Relaxed structures from a DFT study of an adlayer of MoCp on Mo(321)

They can include metastable forms and reference structures, such as a clean host or a free molecule. Learned potentials proposed many of the starting structures, and made any amorphous part.

A slab (C20H20Mo103), relaxed in rev-vdW-DF2 with the first 45 atoms held:
143
Lattice="13.6343 0 0 -5.9991 12.2436 0 0 0 27.5" pbc="T T F"
Mo 0 0 6
Mo 2.363 1.36 6
Mo 4.727 2.721 6
Mo 7.09 4.081 6
Mo 9.453 5.442 6
Mo -1.818 6.802 6
Mo 0.545 8.162 6
Mo 2.909 9.523 6
Mo 5.272 10.883 6
Mo 9.271 0.291 6.841
Mo 11.635 1.652 6.841
Mo 0.364 3.012 6.841
Mo 2.727 4.373 6.841
Mo 5.09 5.733 6.841
Mo 7.453 7.093 6.841
Mo -3.818 8.454 6.841
Mo -1.454 9.814 6.841
Mo 0.909 11.175 6.841
Mo 4.908 0.583 7.683
Mo 7.272 1.943 7.683
Mo 9.635 3.304 7.683
Mo -1.636 4.664 7.683
Mo 0.727 6.025 7.683
Mo 3.09 7.385 7.683
Mo 5.454 8.745 7.683
Mo 7.817 10.106 7.683
Mo -3.454 11.466 7.683
Mo 0.545 0.875 8.525
Mo 2.909 2.235 8.525
Mo 5.272 3.595 8.525
Mo 7.635 4.956 8.525
Mo 9.998 6.316 8.525
Mo -1.272 7.677 8.525
Mo 1.091 9.037 8.525
Mo 3.454 10.397 8.525
Mo 5.817 11.758 8.525
Mo 9.817 1.166 9.366
Mo 12.18 2.526 9.366
Mo 0.909 3.887 9.366
Mo 3.272 5.247 9.366
Mo 5.636 6.608 9.366
Mo 7.999 7.968 9.366
Mo -3.272 9.328 9.366
Mo -0.909 10.689 9.366
Mo 1.454 12.049 9.366
Mo 3.101 0.107 10.221
Mo 5.459 1.47 10.215
Mo 7.827 2.827 10.221
Mo 10.181 4.188 10.202
Mo -1.093 5.545 10.2
Mo 1.275 6.909 10.201
Mo 3.65 8.271 10.201
Mo 6.009 9.634 10.191
Mo -5.266 10.995 10.204
Mo 12.388 0.433 11.082
Mo 1.118 1.779 11.085
Mo 3.477 3.149 11.079
Mo 5.839 4.505 11.064
Mo 8.193 5.871 11.062
Mo -3.075 7.233 11.072
Mo -0.72 8.591 11.067
Mo 1.669 9.948 11.059
Mo 4.029 11.306 11.076
Mo 8.035 0.712 11.898
Mo 10.389 2.04 11.91
Mo -0.878 3.433 11.921
Mo 1.458 4.8 11.886
Mo 3.84 6.14 11.902
Mo 6.204 7.514 11.894
Mo 8.562 8.861 11.911
Mo -2.7 10.242 11.904
Mo -0.327 11.58 11.93
Mo 8.306 3.698 12.746
Mo 10.666 5.024 12.674
Mo 1.773 7.765 12.674
Mo 6.537 10.501 12.705
Mo 3.646 1.014 12.786
Mo 5.993 2.328 12.772
Mo -0.594 6.422 12.771
Mo 4.205 9.142 12.751
Mo -4.713 11.858 12.75
Mo 3.981 4.037 13.486
Mo 6.374 5.355 13.497
Mo 2.211 10.753 13.53
Mo 12.927 1.288 13.603
Mo 1.667 2.611 13.566
Mo 8.695 6.713 13.569
Mo -2.523 8.058 13.565
Mo -0.144 9.375 13.55
Mo 4.585 12.134 13.586
Mo 6.232 0.141 14.232
Mo 8.545 1.515 14.213
Mo 1.947 5.694 14.236
Mo 4.388 7.039 14.247
Mo 10.857 2.985 14.27
Mo -0.358 4.304 14.261
Mo 6.755 8.448 14.317
Mo -4.522 9.742 14.297
Mo -2.165 11.087 14.291
Mo -2.497 5.753 15.046
Mo 2.296 8.471 15.041
Mo 1.926 0.462 15.205
Mo 7.134 11.312 15.165
H 4.085 10.968 15.664
H 4.553 1.911 16.018
H 5.491 8.72 16.038
C 5.073 10.944 16.152
H 8.391 5.38 16.337
H -0.443 8.445 16.322
C 5.884 9.751 16.285
C 3.672 1.484 16.495
H 10.025 3.231 16.508
H 0.941 6.13 16.529
H 2.286 3.236 16.587
C 10.337 4.286 16.637
C 9.441 5.41 16.623
C 0.601 8.359 16.626
C 1.357 7.138 16.683
C 2.472 2.184 16.787
C 3.513 0.129 16.919
H -1.708 11.603 16.931
C 5.659 11.962 16.96
H 11.281 0.732 17.066
C -2.025 4.746 17.133
C 10.162 6.548 17.094
C 1.448 9.419 17.073
H 1.173 10.468 17.144
C 2.67 7.459 17.169
H 9.767 7.557 17.181
C 6.945 10.06 17.203
H -1.159 4.12 17.341
C 1.571 1.274 17.414
C -2.146 6.141 17.401
H 3.463 6.744 17.384
C 2.716 8.863 17.397
C 2.213 0.006 17.504
H 7.703 9.362 17.55
C 6.806 11.417 17.593
H 0.574 1.533 17.76
H -1.352 6.786 17.769
H 3.58 9.419 17.752
H -4.177 11.341 17.949
H 7.437 11.937 18.304

A slab (C20H20Mo103), relaxed in rev-vdW-DF2 with the first 45 atoms held:
143
Lattice="13.6343 0 0 -5.9991 12.2436 0 0 0 27.5" pbc="T T F"
Mo 0 0 6
Mo 2.363 1.36 6
Mo 4.727 2.721 6
Mo 7.09 4.081 6
Mo 9.453 5.442 6
Mo -1.818 6.802 6
Mo 0.545 8.162 6
Mo 2.909 9.523 6
Mo 5.272 10.883 6
Mo 9.271 0.291 6.841
Mo 11.635 1.652 6.841
Mo 0.364 3.012 6.841
Mo 2.727 4.373 6.841
Mo 5.09 5.733 6.841
Mo 7.453 7.093 6.841
Mo -3.818 8.454 6.841
Mo -1.454 9.814 6.841
Mo 0.909 11.175 6.841
Mo 4.908 0.583 7.683
Mo 7.272 1.943 7.683
Mo 9.635 3.304 7.683
Mo -1.636 4.664 7.683
Mo 0.727 6.025 7.683
Mo 3.09 7.385 7.683
Mo 5.454 8.745 7.683
Mo 7.817 10.106 7.683
Mo -3.454 11.466 7.683
Mo 0.545 0.875 8.525
Mo 2.909 2.235 8.525
Mo 5.272 3.595 8.525
Mo 7.635 4.956 8.525
Mo 9.998 6.316 8.525
Mo -1.272 7.677 8.525
Mo 1.091 9.037 8.525
Mo 3.454 10.397 8.525
Mo 5.817 11.758 8.525
Mo 9.817 1.166 9.366
Mo 12.18 2.526 9.366
Mo 0.909 3.887 9.366
Mo 3.272 5.247 9.366
Mo 5.636 6.608 9.366
Mo 7.999 7.968 9.366
Mo -3.272 9.328 9.366
Mo -0.909 10.689 9.366
Mo 1.454 12.049 9.366
Mo 3.094 0.105 10.218
Mo 5.465 1.468 10.2
Mo 7.823 2.831 10.203
Mo 10.177 4.188 10.203
Mo -1.081 5.548 10.217
Mo 1.278 6.916 10.213
Mo 3.642 8.265 10.185
Mo 6.002 9.631 10.212
Mo -5.272 10.991 10.213
Mo 3.475 3.144 11.049
Mo 12.386 0.43 11.087
Mo 1.103 1.777 11.077
Mo 5.839 4.513 11.077
Mo 8.19 5.87 11.082
Mo -3.063 7.227 11.073
Mo -0.706 8.585 11.061
Mo 1.668 9.954 11.072
Mo 4.017 11.307 11.073
Mo 8.034 0.7 11.933
Mo 10.389 2.07 11.911
Mo -0.886 3.458 11.905
Mo 1.486 4.779 11.899
Mo 3.846 6.155 11.905
Mo 6.196 7.504 11.901
Mo 8.572 8.871 11.914
Mo -2.717 10.238 11.907
Mo -0.338 11.571 11.889
Mo 5.956 2.311 12.666
Mo 10.675 5.041 12.711
Mo 1.807 7.773 12.715
Mo 4.159 9.123 12.689
Mo 3.599 0.987 12.762
Mo 8.332 3.687 12.794
Mo -0.545 6.454 12.8
Mo 6.53 10.501 12.752
Mo -4.731 11.867 12.79
Mo 1.645 2.623 13.471
Mo -0.186 9.439 13.458
Mo 12.91 1.252 13.583
Mo 4.008 3.987 13.556
Mo 6.343 5.33 13.57
Mo 8.762 6.7 13.564
Mo -2.512 8.024 13.555
Mo 2.23 10.747 13.616
Mo 4.573 12.145 13.589
Mo 6.138 0.228 14.229
Mo 10.877 2.949 14.236
Mo 2.026 5.592 14.204
Mo -2.162 11.034 14.217
Mo 8.537 1.596 14.284
Mo -0.364 4.31 14.262
Mo 4.349 7.102 14.307
Mo 6.743 8.366 14.272
Mo -4.553 9.727 14.298
Mo 6.354 2.996 15.053
Mo -2.406 5.778 15.087
Mo 4.688 9.925 15.152
Mo 7.164 11.333 15.202
H 1.584 9.763 15.539
H 2.899 7.418 15.9
C 2.595 9.679 16.009
H 2.088 0.565 16.097
C 3.319 8.428 16.187
C 1.199 0.128 16.55
H -0.218 1.859 16.596
C -0.022 0.81 16.803
H -0.038 6.837 16.819
H -2.243 8.375 16.758
H 7.894 4.931 16.872
H 5.211 5.205 16.912
C -1.059 6.487 16.947
C -2.227 7.299 16.906
C 3.195 10.646 16.882
C 7.174 4.126 16.98
C 5.759 4.27 16.998
H -4.163 10.259 17.01
C -4.951 11.017 16.977
H 2.869 11.678 16.994
C 7.476 2.731 17.092
H 4.112 2.756 17.131
C 5.176 2.976 17.11
C 10.273 6.455 17.121
C 6.233 2.019 17.183
H 8.472 2.296 17.188
C -1.462 5.139 17.179
H 9.239 6.788 17.162
C 4.341 8.662 17.171
H 6.119 0.948 17.339
H -0.797 4.288 17.324
C 10.746 5.117 17.288
C 6.706 12.13 17.398
H 10.138 4.241 17.498
C 7.366 10.872 17.513
H 5.033 7.917 17.558
C 4.267 10.021 17.566
H 11.692 0.126 17.704
H 6.97 9.957 17.94
H 4.901 10.494 18.308

A slab (C25H25Mo104), relaxed in rev-vdW-DF2 with the first 45 atoms held:
154
Lattice="13.6343 0 0 -5.9991 12.2436 0 0 0 27.5" pbc="T T F"
Mo 0 0 6
Mo 2.363 1.36 6
Mo 4.727 2.721 6
Mo 7.09 4.081 6
Mo 9.453 5.442 6
Mo -1.818 6.802 6
Mo 0.545 8.162 6
Mo 2.909 9.523 6
Mo 5.272 10.883 6
Mo 9.271 0.291 6.841
Mo 11.635 1.652 6.841
Mo 0.364 3.012 6.841
Mo 2.727 4.373 6.841
Mo 5.09 5.733 6.841
Mo 7.453 7.093 6.841
Mo -3.818 8.454 6.841
Mo -1.454 9.814 6.841
Mo 0.909 11.175 6.841
Mo 4.908 0.583 7.683
Mo 7.272 1.943 7.683
Mo 9.635 3.304 7.683
Mo -1.636 4.664 7.683
Mo 0.727 6.025 7.683
Mo 3.09 7.385 7.683
Mo 5.454 8.745 7.683
Mo 7.817 10.106 7.683
Mo -3.454 11.466 7.683
Mo 0.545 0.875 8.525
Mo 2.909 2.235 8.525
Mo 5.272 3.595 8.525
Mo 7.635 4.956 8.525
Mo 9.998 6.316 8.525
Mo -1.272 7.677 8.525
Mo 1.091 9.037 8.525
Mo 3.454 10.397 8.525
Mo 5.817 11.758 8.525
Mo 9.817 1.166 9.366
Mo 12.18 2.526 9.366
Mo 0.909 3.887 9.366
Mo 3.272 5.247 9.366
Mo 5.636 6.608 9.366
Mo 7.999 7.968 9.366
Mo -3.272 9.328 9.366
Mo -0.909 10.689 9.366
Mo 1.454 12.049 9.366
Mo 3.088 0.107 10.199
Mo 5.45 1.461 10.196
Mo 7.813 2.822 10.215
Mo 10.181 4.187 10.196
Mo -1.085 5.544 10.2
Mo 1.275 6.912 10.196
Mo 3.641 8.267 10.206
Mo 6.007 9.632 10.202
Mo -5.263 10.994 10.204
Mo 12.391 0.434 11.069
Mo 1.112 1.78 11.074
Mo 3.474 3.152 11.069
Mo 5.837 4.503 11.073
Mo 8.192 5.877 11.074
Mo -3.067 7.232 11.064
Mo -0.709 8.593 11.068
Mo 1.667 9.953 11.084
Mo 4.008 11.303 11.069
Mo 7.998 0.69 11.892
Mo 10.367 2.049 11.905
Mo -0.883 3.432 11.893
Mo 1.475 4.77 11.881
Mo 3.851 6.161 11.912
Mo 6.203 7.515 11.883
Mo 8.586 8.871 11.92
Mo -2.697 10.245 11.906
Mo -0.343 11.569 11.886
Mo 3.634 0.984 12.713
Mo 10.673 5.029 12.681
Mo 1.784 7.76 12.682
Mo 6.511 10.484 12.688
Mo 6.014 2.33 12.775
Mo 8.333 3.736 12.754
Mo -0.577 6.433 12.76
Mo 4.176 9.137 12.778
Mo -4.715 11.862 12.774
Mo 12.923 1.256 13.541
Mo 4.606 12.129 13.531
Mo 1.68 2.609 13.599
Mo 4.005 4.064 13.564
Mo 6.394 5.332 13.577
Mo 8.736 6.728 13.568
Mo -2.503 8.041 13.564
Mo -0.18 9.447 13.559
Mo 2.219 10.781 13.599
Mo -0.353 4.323 14.235
Mo 8.614 1.557 14.309
Mo 10.931 2.983 14.251
Mo 1.952 5.719 14.268
Mo 4.424 7.021 14.278
Mo 6.751 8.397 14.259
Mo -4.484 9.758 14.273
Mo -2.15 11.111 14.268
Mo 6.167 0.207 14.368
Mo 4.092 1.975 15.146
Mo 6.496 3.051 15.114
Mo -2.454 5.765 15.056
Mo 2.328 8.377 15.084
Mo 7.064 11.224 15.052
H 0.968 1.991 15.581
H 2.322 11.05 16.021
C 1.984 1.953 16.063
C 1.99 12.098 16.098
H -3.712 11.974 16.22
H 1.005 5.856 16.313
C 8.92 0.935 16.401
H 8.54 5.058 16.373
H 4.401 10.725 16.416
C 2.624 0.736 16.492
C 1.478 6.844 16.538
H -0.316 8.205 16.453
H 6.045 8.602 16.457
C 6.674 0.224 16.597
H 9.973 0.782 16.615
H 10.515 3.172 16.638
H 2.376 4.083 16.646
C 6.359 9.658 16.601
C 2.649 3.037 16.725
C 10.624 4.263 16.731
C 9.568 5.233 16.69
C 0.728 8.06 16.721
C 5.452 10.77 16.684
C 8.124 2.028 16.91
C 2.821 7.085 17.012
H -0.036 11.735 16.982
C 6.784 1.597 17.079
H 3.612 6.338 17.1
C 10.109 6.483 17.104
C 7.645 10.111 17.071
C -1.817 4.929 17.177
H 9.56 7.418 17.158
H 8.527 9.489 17.222
C 6.175 11.887 17.199
C 1.601 9.024 17.304
H 11.788 0.641 17.393
C 3.672 1.087 17.386
H 8.529 2.93 17.364
H -0.867 4.447 17.401
C -2.151 6.298 17.406
C 7.514 11.483 17.432
C 3.699 2.503 17.513
C 2.883 8.434 17.466
H 1.327 10.032 17.601
H 6.1 2.064 17.78
H -1.47 7.061 17.769
H -5.33 12.121 17.815
H 4.33 0.389 17.893
H 3.763 8.921 17.879
H 4.369 3.089 18.136

A slab (C25H25Mo104), relaxed in rev-vdW-DF2 with the first 45 atoms held:
154
Lattice="13.6343 0 0 -5.9991 12.2436 0 0 0 27.5" pbc="T T F"
Mo 0 0 6
Mo 2.363 1.36 6
Mo 4.727 2.721 6
Mo 7.09 4.081 6
Mo 9.453 5.442 6
Mo -1.818 6.802 6
Mo 0.545 8.162 6
Mo 2.909 9.523 6
Mo 5.272 10.883 6
Mo 9.271 0.291 6.841
Mo 11.635 1.652 6.841
Mo 0.364 3.012 6.841
Mo 2.727 4.373 6.841
Mo 5.09 5.733 6.841
Mo 7.453 7.093 6.841
Mo -3.818 8.454 6.841
Mo -1.454 9.814 6.841
Mo 0.909 11.175 6.841
Mo 4.908 0.583 7.683
Mo 7.272 1.943 7.683
Mo 9.635 3.304 7.683
Mo -1.636 4.664 7.683
Mo 0.727 6.025 7.683
Mo 3.09 7.385 7.683
Mo 5.454 8.745 7.683
Mo 7.817 10.106 7.683
Mo -3.454 11.466 7.683
Mo 0.545 0.875 8.525
Mo 2.909 2.235 8.525
Mo 5.272 3.595 8.525
Mo 7.635 4.956 8.525
Mo 9.998 6.316 8.525
Mo -1.272 7.677 8.525
Mo 1.091 9.037 8.525
Mo 3.454 10.397 8.525
Mo 5.817 11.758 8.525
Mo 9.817 1.166 9.366
Mo 12.18 2.526 9.366
Mo 0.909 3.887 9.366
Mo 3.272 5.247 9.366
Mo 5.636 6.608 9.366
Mo 7.999 7.968 9.366
Mo -3.272 9.328 9.366
Mo -0.909 10.689 9.366
Mo 1.454 12.049 9.366
Mo 3.093 0.108 10.215
Mo 5.458 1.47 10.213
Mo 7.815 2.825 10.185
Mo 10.182 4.188 10.199
Mo -1.078 5.552 10.212
Mo 1.278 6.916 10.208
Mo 3.64 8.259 10.188
Mo 5.991 9.629 10.206
Mo -5.283 10.987 10.211
Mo 12.368 0.424 11.085
Mo 1.099 1.778 11.079
Mo 3.487 3.142 11.07
Mo 5.843 4.507 11.082
Mo 8.199 5.872 11.074
Mo -3.063 7.229 11.07
Mo -0.713 8.598 11.068
Mo 1.658 9.958 11.061
Mo 4 11.313 11.072
Mo 8.019 0.713 11.914
Mo 10.386 2.071 11.901
Mo -0.879 3.44 11.891
Mo 1.488 4.769 11.903
Mo 3.859 6.149 11.898
Mo 6.201 7.479 11.909
Mo 8.574 8.879 11.906
Mo -2.735 10.246 11.901
Mo -0.334 11.592 11.913
Mo 8.362 3.694 12.679
Mo 10.752 5.069 12.73
Mo 1.797 7.759 12.703
Mo 4.127 9.126 12.683
Mo 6.492 10.465 12.737
Mo 3.583 0.973 12.755
Mo 6.006 2.337 12.758
Mo -0.533 6.456 12.762
Mo -4.783 11.855 12.776
Mo -0.197 9.462 13.449
Mo 1.667 2.574 13.549
Mo 12.908 1.233 13.582
Mo 4.016 3.947 13.555
Mo 6.419 5.306 13.623
Mo 8.794 6.756 13.577
Mo -2.512 8.058 13.563
Mo 2.223 10.742 13.628
Mo 4.499 12.17 13.582
Mo 2.017 5.558 14.19
Mo -2.216 11.112 14.228
Mo 6.178 0.27 14.268
Mo 8.55 1.687 14.32
Mo 10.945 2.944 14.266
Mo -0.341 4.266 14.277
Mo 4.32 7.079 14.284
Mo 6.695 8.35 14.258
Mo -4.579 9.74 14.293
Mo 9.008 4.583 15.113
Mo 4.146 1.742 15.154
Mo -2.208 5.92 15.197
Mo 4.585 9.88 15.161
Mo 6.973 11.223 15.18
H 5.876 4.389 15.447
H 1.465 9.808 15.447
H 7.168 2.11 15.847
H 2.75 7.413 15.764
C 6.929 4.372 15.866
C 2.478 9.683 15.93
H 1.784 0.259 15.979
C 7.651 3.112 16.091
H 0.427 7.266 16.087
C 3.157 8.405 16.118
C -0.478 6.873 16.546
C -5.056 12.102 16.529
H -1.799 8.676 16.592
H -0.432 1.626 16.686
C 7.474 5.338 16.78
C -1.659 7.619 16.801
C -0.243 0.569 16.858
H 7.145 6.372 16.867
H -4.437 9.963 16.91
C 3.056 10.603 16.872
C -5.215 10.737 16.918
H 1.75 2.109 17.001
H 3.414 4.199 17.049
H 0.053 4.731 17.001
C -0.696 5.527 16.971
H 2.755 11.642 16.991
C 2.826 2.038 17.094
C 3.704 3.154 17.136
C 8.611 3.357 17.133
C 4.123 8.579 17.163
C 3.611 0.854 17.274
C 4.972 1.251 17.408
C 5.009 2.668 17.366
C -2.611 6.743 17.398
C 6.482 11.885 17.434
H -2.749 12.081 17.386
H 9.298 2.621 17.547
H 5.88 3.28 17.543
C 8.512 4.718 17.52
C -2.018 5.453 17.512
C 7.11 10.605 17.478
H 5.811 0.589 17.616
H 4.766 7.798 17.565
C 4.056 9.921 17.604
H 10.023 7.034 17.708
H 5.485 12.137 17.78
H 11.175 4.562 17.946
H 6.699 9.688 17.886
H 9.112 5.2 18.285
H 4.657 10.347 18.4

A slab (C25H25Mo104), relaxed in rev-vdW-DF2 with the first 45 atoms held:
154
Lattice="13.6343 0 0 -5.9991 12.2436 0 0 0 27.5" pbc="T T F"
Mo 0 0 6
Mo 2.363 1.36 6
Mo 4.727 2.721 6
Mo 7.09 4.081 6
Mo 9.453 5.442 6
Mo -1.818 6.802 6
Mo 0.545 8.162 6
Mo 2.909 9.523 6
Mo 5.272 10.883 6
Mo 9.271 0.291 6.841
Mo 11.635 1.652 6.841
Mo 0.364 3.012 6.841
Mo 2.727 4.373 6.841
Mo 5.09 5.733 6.841
Mo 7.453 7.093 6.841
Mo -3.818 8.454 6.841
Mo -1.454 9.814 6.841
Mo 0.909 11.175 6.841
Mo 4.908 0.583 7.683
Mo 7.272 1.943 7.683
Mo 9.635 3.304 7.683
Mo -1.636 4.664 7.683
Mo 0.727 6.025 7.683
Mo 3.09 7.385 7.683
Mo 5.454 8.745 7.683
Mo 7.817 10.106 7.683
Mo -3.454 11.466 7.683
Mo 0.545 0.875 8.525
Mo 2.909 2.235 8.525
Mo 5.272 3.595 8.525
Mo 7.635 4.956 8.525
Mo 9.998 6.316 8.525
Mo -1.272 7.677 8.525
Mo 1.091 9.037 8.525
Mo 3.454 10.397 8.525
Mo 5.817 11.758 8.525
Mo 9.817 1.166 9.366
Mo 12.18 2.526 9.366
Mo 0.909 3.887 9.366
Mo 3.272 5.247 9.366
Mo 5.636 6.608 9.366
Mo 7.999 7.968 9.366
Mo -3.272 9.328 9.366
Mo -0.909 10.689 9.366
Mo 1.454 12.049 9.366
Mo 3.086 0.104 10.199
Mo 5.452 1.461 10.205
Mo 7.829 2.822 10.201
Mo 10.197 4.191 10.199
Mo -1.077 5.545 10.211
Mo 1.269 6.907 10.202
Mo 3.636 8.264 10.202
Mo 6.003 9.634 10.199
Mo -5.268 10.995 10.202
Mo 12.388 0.44 11.075
Mo 1.12 1.784 11.082
Mo 3.46 3.152 11.073
Mo 5.833 4.503 11.056
Mo 8.194 5.874 11.071
Mo -3.065 7.239 11.071
Mo -0.716 8.594 11.078
Mo 1.659 9.943 11.08
Mo 4.011 11.309 11.057
Mo 8.012 0.697 11.893
Mo 10.371 2.046 11.922
Mo -0.863 3.433 11.925
Mo 1.48 4.771 11.904
Mo 3.85 6.159 11.915
Mo 6.197 7.512 11.889
Mo 8.576 8.871 11.913
Mo -2.706 10.251 11.905
Mo -0.351 11.563 11.889
Mo 3.638 0.985 12.721
Mo 6.016 2.338 12.684
Mo 8.356 3.72 12.744
Mo 10.685 5.032 12.684
Mo 1.772 7.747 12.693
Mo 6.493 10.488 12.669
Mo -0.585 6.431 12.786
Mo 4.162 9.145 12.77
Mo -4.722 11.859 12.75
Mo 12.923 1.242 13.55
Mo 2.222 10.789 13.54
Mo 3.993 4.022 13.577
Mo 6.396 5.324 13.557
Mo 8.744 6.716 13.57
Mo -2.517 8.051 13.562
Mo -0.19 9.478 13.556
Mo 4.559 12.124 13.562
Mo 1.706 2.578 13.681
Mo 10.889 2.968 14.246
Mo 6.707 8.378 14.236
Mo -4.56 9.753 14.248
Mo 8.544 1.554 14.349
Mo -0.366 4.318 14.274
Mo 1.989 5.694 14.276
Mo 4.413 7.014 14.279
Mo -2.196 11.185 14.323
Mo 6.198 0.258 14.358
Mo 6.529 3.231 15.049
Mo 2.359 8.519 15.044
Mo 6.954 11.223 15.025
Mo 4.202 1.846 15.117
Mo -2.513 5.76 15.071
H 1.107 1.612 15.351
H -3.754 11.638 15.686
C 2.122 1.622 15.93
C 2.725 0.299 16.198
H -0.39 8.044 16.189
C 7.505 0.625 16.345
H 4.225 11.022 16.314
H 1.233 5.899 16.388
C 1.549 6.961 16.529
C 0.638 8.075 16.545
C 6.044 0.685 16.638
C 8.045 1.99 16.616
H 8.845 7.11 16.626
C 5.264 11.076 16.638
H 8.914 4.434 16.699
H 5.853 8.903 16.724
H 2.071 11.987 16.656
C 9.727 6.505 16.833
C 6.144 9.957 16.804
H 11.6 1.027 16.949
H 9.079 2.148 16.939
C 9.759 5.084 16.896
C 11.99 0.013 16.977
C 5.75 2.062 17.087
C -2.594 6.99 17.106
C 2.8 7.412 17.088
C 1.323 9.194 17.098
H -0.444 12.088 17.137
C 2.209 2.348 17.168
C 6.973 2.804 17.171
C 11.088 4.682 17.218
H -2.308 8.037 17.174
H 0.901 10.184 17.244
C 7.417 10.462 17.233
H 1.867 3.373 17.305
C -1.751 5.859 17.34
H 3.666 6.784 17.296
C 7.311 11.88 17.337
H 11.435 3.664 17.386
C 2.648 8.789 17.421
H 8.287 9.864 17.5
H 0.472 0.313 17.636
C 3.027 0.253 17.6
H -0.703 5.89 17.624
H 4.884 2.326 17.691
H 7.107 3.711 17.763
H 3.421 9.423 17.849
H -2.56 11.636 18.128
C 2.728 1.497 18.169
H 2.902 1.777 19.208

A slab (C25H25Mo104), relaxed in rev-vdW-DF2 with the first 45 atoms held:
154
Lattice="13.6343 0 0 -5.9991 12.2436 0 0 0 27.5" pbc="T T F"
Mo 0 0 6
Mo 2.363 1.36 6
Mo 4.727 2.721 6
Mo 7.09 4.081 6
Mo 9.453 5.442 6
Mo -1.818 6.802 6
Mo 0.545 8.162 6
Mo 2.909 9.523 6
Mo 5.272 10.883 6
Mo 9.271 0.291 6.841
Mo 11.635 1.652 6.841
Mo 0.364 3.012 6.841
Mo 2.727 4.373 6.841
Mo 5.09 5.733 6.841
Mo 7.453 7.093 6.841
Mo -3.818 8.454 6.841
Mo -1.454 9.814 6.841
Mo 0.909 11.175 6.841
Mo 4.908 0.583 7.683
Mo 7.272 1.943 7.683
Mo 9.635 3.304 7.683
Mo -1.636 4.664 7.683
Mo 0.727 6.025 7.683
Mo 3.09 7.385 7.683
Mo 5.454 8.745 7.683
Mo 7.817 10.106 7.683
Mo -3.454 11.466 7.683
Mo 0.545 0.875 8.525
Mo 2.909 2.235 8.525
Mo 5.272 3.595 8.525
Mo 7.635 4.956 8.525
Mo 9.998 6.316 8.525
Mo -1.272 7.677 8.525
Mo 1.091 9.037 8.525
Mo 3.454 10.397 8.525
Mo 5.817 11.758 8.525
Mo 9.817 1.166 9.366
Mo 12.18 2.526 9.366
Mo 0.909 3.887 9.366
Mo 3.272 5.247 9.366
Mo 5.636 6.608 9.366
Mo 7.999 7.968 9.366
Mo -3.272 9.328 9.366
Mo -0.909 10.689 9.366
Mo 1.454 12.049 9.366
Mo 3.09 0.11 10.211
Mo 5.454 1.45 10.2
Mo 7.819 2.83 10.201
Mo 10.187 4.191 10.201
Mo -1.087 5.546 10.206
Mo 1.273 6.903 10.211
Mo 3.631 8.276 10.211
Mo 6.003 9.632 10.2
Mo -5.259 10.995 10.213
Mo 1.639 9.926 11.045
Mo 12.397 0.427 11.071
Mo 1.115 1.788 11.089
Mo 3.482 3.14 11.068
Mo 5.836 4.499 11.05
Mo 8.201 5.87 11.085
Mo -3.079 7.224 11.077
Mo -0.701 8.585 11.083
Mo 4.018 11.314 11.054
Mo 7.994 0.676 11.89
Mo 10.371 2.055 11.947
Mo -0.903 3.412 11.898
Mo 1.482 4.789 11.911
Mo 3.851 6.167 11.9
Mo 6.204 7.516 11.887
Mo 8.582 8.889 11.901
Mo -2.691 10.232 11.915
Mo -0.345 11.586 11.889
Mo 6.011 2.336 12.746
Mo 8.354 3.709 12.693
Mo -0.597 6.4 12.72
Mo 4.141 9.155 12.737
Mo 6.504 10.48 12.684
Mo 3.632 0.957 12.766
Mo 10.703 5.04 12.786
Mo 1.819 7.805 12.783
Mo -4.741 11.877 12.794
Mo 1.658 2.626 13.546
Mo 2.199 10.843 13.485
Mo 12.941 1.218 13.58
Mo 3.998 3.987 13.552
Mo 6.35 5.335 13.581
Mo 8.728 6.699 13.561
Mo -2.516 8.033 13.558
Mo -0.213 9.398 13.57
Mo 4.616 12.136 13.573
Mo -0.393 4.277 14.215
Mo 4.37 6.99 14.229
Mo 6.652 8.384 14.223
Mo -4.512 9.748 14.247
Mo 10.909 2.947 14.294
Mo 2.013 5.685 14.261
Mo -2.16 11.083 14.278
Mo 8.515 1.591 14.377
Mo 6.142 0.12 14.477
Mo 6.513 3.18 15.048
Mo -0.009 7.099 15.102
Mo 7.006 11.113 15.092
Mo 4.178 1.882 15.228
Mo 8.828 4.525 15.191
H 4.185 11.275 15.635
C 3.193 11.78 15.575
C 1.923 10.978 15.729
H 1.951 9.901 15.904
H -2.585 6.162 16.217
C 9.005 0.777 16.348
C 0.973 11.816 16.467
H 3.651 4.587 16.599
H 8.63 7.255 16.57
C 7.624 0.835 16.715
H 1.609 2.806 16.69
C 10.198 5.667 16.671
C 8.9 6.232 16.816
H 2.428 8.092 16.803
H 0.651 0.918 16.94
H 9.793 1.319 16.865
C 2.652 2.593 16.927
C 3.715 3.534 16.862
C 1.426 7.692 16.946
H -4.253 10.652 17.023
C -5.314 10.906 17.026
C -5.88 12.224 17.027
C 10.15 4.312 17.116
H 1.806 5.48 17.097
C 1.099 6.307 17.05
C 0.22 8.436 17.073
H 0.12 9.513 17.051
H 0.211 11.414 17.133
H 11.644 0.677 17.22
C 4.934 2.854 17.192
H 10.997 3.628 17.194
C 7.244 9.974 17.173
C 6.028 10.71 17.249
C 6.347 12.095 17.172
C 3.195 1.341 17.341
C 8.039 5.225 17.344
C -0.311 6.2 17.266
C -0.851 7.52 17.279
H 7.338 8.896 17.287
H 7.224 1.581 17.398
H 5.887 3.357 17.415
H -1.888 7.796 17.445
H 5.037 10.28 17.374
H 2.644 0.424 17.514
C 4.591 1.498 17.524
C 8.812 4.044 17.536
H -0.851 5.276 17.45
H 6.989 5.362 17.591
H 5.262 0.74 17.912
H 8.464 3.114 17.976
